Relaxed structures: Fm-3m Pt(111) on P6/mmm ScB2(0001)

9 cells of Pt(111) on 7 of ScB2(0001), with [1-10] along [5-4-10]; the film is strained by −0.4% and −0.4% in the plane and +0.7% along its normal. The learned potential PET-MAD placed the film on the substrate, for up to three pairs of terminations. DFT then relaxed up to 6 Å on each side of the interface, with the rest of the substrate held and the rest of the film rigid, and the same atoms of each slab alone.

The strained slab of Fm-3m Pt(111) alone (Pt54), relaxed in r2SCAN+rVV10:
54
Lattice="-1.5716 8.1665 0 -6.2866 -5.4444 0 0 0 25.6" pbc="T T F"
Pt -5.224 -1.977 7.115
Pt -3.129 -0.162 7.115
Pt -5.748 0.745 7.115
Pt -1.033 1.652 7.115
Pt -3.653 2.56 7.115
Pt -6.272 3.467 7.115
Pt -1.557 4.375 7.115
Pt -4.177 5.282 7.115
Pt -2.081 7.097 7.115
Pt -6.241 -4.911 9.417
Pt -4.145 -3.096 9.417
Pt -6.765 -2.189 9.417
Pt -2.05 -1.281 9.417
Pt -4.669 -0.374 9.417
Pt -7.289 0.534 9.417
Pt -2.574 1.441 9.417
Pt -5.193 2.348 9.417
Pt -3.098 4.163 9.417
Pt -5.69 -3.32 11.672
Pt -3.595 -1.505 11.672
Pt -6.214 -0.598 11.672
Pt -1.499 0.31 11.672
Pt -4.118 1.217 11.672
Pt -6.738 2.124 11.672
Pt -2.023 3.032 11.672
Pt -4.642 3.939 11.672
Pt -2.547 5.754 11.672
Pt -5.133 -1.711 13.93
Pt -3.037 0.104 13.93
Pt -5.656 1.011 13.93
Pt -0.941 1.919 13.93
Pt -3.561 2.826 13.93
Pt -6.18 3.733 13.93
Pt -1.465 4.641 13.93
Pt -4.085 5.548 13.93
Pt -1.989 7.363 13.93
Pt -6.178 -4.734 16.194
Pt -4.083 -2.92 16.194
Pt -6.702 -2.012 16.194
Pt -1.987 -1.105 16.194
Pt -4.607 -0.197 16.194
Pt -7.226 0.71 16.194
Pt -2.511 1.617 16.194
Pt -5.131 2.525 16.194
Pt -3.035 4.34 16.194
Pt -5.653 -3.218 18.497
Pt -3.557 -1.403 18.497
Pt -6.177 -0.496 18.497
Pt -1.462 0.411 18.497
Pt -4.081 1.319 18.497
Pt -6.7 2.226 18.497
Pt -1.986 3.133 18.497
Pt -4.605 4.041 18.497
Pt -2.509 5.856 18.497

The interface (B56Pt54Sc28), relaxed in r2SCAN+rVV10:
138
Lattice="-1.5716 8.1665 0 -6.2866 -5.4444 0 0 0 40.32" pbc="T T F"
Sc -4.721 -2.719 7.34
Sc -6.293 0.003 7.34
Sc -3.149 0.003 7.34
Sc -0.006 0.003 7.34
Sc -4.721 2.726 7.34
Sc -1.578 2.726 7.34
Sc -3.149 5.448 7.34
B -6.29 -3.63 9.048
B -6.289 -1.816 9.049
B -3.146 -1.816 9.049
B -4.719 -0.908 9.048
B -1.576 -0.908 9.048
B -4.718 0.906 9.049
B -1.574 0.906 9.049
B -6.29 1.814 9.048
B -3.147 1.814 9.048
B -6.289 3.628 9.049
B -3.146 3.628 9.049
B -4.719 4.536 9.048
B -1.576 4.536 9.048
B -1.574 6.35 9.049
Sc -4.715 -2.72 10.835
Sc -6.287 0.002 10.835
Sc -3.144 0.002 10.835
Sc 0 0.002 10.835
Sc -4.715 2.724 10.835
Sc -1.572 2.724 10.835
Sc -3.144 5.446 10.835
B -6.287 -3.63 12.589
B -6.287 -1.815 12.589
B -3.143 -1.815 12.589
B -4.715 -0.907 12.589
B -1.572 -0.907 12.589
B -4.715 0.907 12.589
B -1.572 0.907 12.589
B -6.287 1.815 12.589
B -3.143 1.815 12.589
B -6.287 3.63 12.589
B -3.143 3.63 12.589
B -4.715 4.537 12.589
B -1.572 4.537 12.589
B -1.572 6.352 12.589
Sc -4.715 -2.722 14.354
Sc -6.287 0 14.354
Sc -3.143 0 14.354
Sc 0 0 14.354
Sc -4.715 2.722 14.354
Sc -1.572 2.722 14.354
Sc -3.143 5.444 14.354
B -6.29 -3.629 16.111
B -6.284 -1.815 16.11
B -3.14 -1.813 16.105
B -4.714 -0.909 16.102
B -1.575 -0.904 16.105
B -4.713 0.905 16.104
B -1.574 0.91 16.104
B -6.29 1.813 16.108
B -3.148 1.814 16.106
B -6.285 3.63 16.108
B -3.144 3.63 16.109
B -4.716 4.537 16.108
B -1.575 4.537 16.107
B -1.569 6.354 16.108
Sc -4.711 -2.724 17.89
Sc -6.287 -0.005 17.89
Sc -3.145 0.002 17.885
Sc -0.001 0.006 17.893
Sc -4.721 2.722 17.888
Sc -1.579 2.724 17.889
Sc -3.14 5.447 17.886
B -3.122 -1.827 19.542
B -4.727 -0.916 19.541
B -1.562 -0.899 19.53
B -4.73 0.901 19.539
B -3.167 1.83 19.546
B -6.279 3.623 19.518
B -1.581 4.544 19.515
B -6.283 -3.608 19.576
B -6.287 -1.827 19.561
B -1.562 0.918 19.552
B -6.307 1.819 19.561
B -3.138 3.631 19.566
B -4.722 4.533 19.57
B -1.566 6.349 19.552
Pt -3.149 0.006 21.025
Pt -5.303 -1.744 21.54
Pt -5.738 0.998 21.533
Pt -3.602 2.753 21.542
Pt -4.269 5.439 21.538
Pt -2.12 7.186 21.523
Pt -1.002 1.766 21.551
Pt -6.293 3.643 21.624
Pt -1.579 4.549 21.622
Pt -2.121 -1.196 23.801
Pt -4.689 -0.281 23.806
Pt -2.624 1.486 23.813
Pt -6.295 -4.871 23.881
Pt -4.226 -3.002 23.883
Pt -6.833 -2.132 23.879
Pt -7.318 0.605 23.876
Pt -5.223 2.428 23.883
Pt -3.175 4.255 23.877
Pt -5.784 -3.336 26.148
Pt -3.676 -1.515 26.124
Pt -6.29 -0.618 26.134
Pt -1.591 0.287 26.128
Pt -4.199 1.192 26.129
Pt -6.821 2.103 26.149
Pt -2.116 3.008 26.138
Pt -2.633 5.741 26.132
Pt -4.73 3.928 26.152
Pt -5.242 -1.793 28.399
Pt -3.146 0.022 28.399
Pt -5.766 0.929 28.399
Pt -1.051 1.837 28.399
Pt -3.67 2.744 28.399
Pt -6.289 3.652 28.399
Pt -1.575 4.559 28.399
Pt -4.194 5.466 28.399
Pt -2.099 7.281 28.399
Pt -6.288 -4.816 30.663
Pt -4.192 -3.001 30.663
Pt -6.812 -2.094 30.663
Pt -2.097 -1.187 30.663
Pt -4.716 -0.279 30.663
Pt -7.335 0.628 30.663
Pt -2.62 1.536 30.663
Pt -5.24 2.443 30.663
Pt -3.144 4.258 30.663
Pt -5.762 -3.3 32.966
Pt -3.666 -1.485 32.966
Pt -6.286 -0.578 32.966
Pt -1.571 0.329 32.966
Pt -4.19 1.237 32.966
Pt -6.81 2.144 32.966
Pt -2.095 3.052 32.966
Pt -4.714 3.959 32.966
Pt -2.619 5.774 32.966
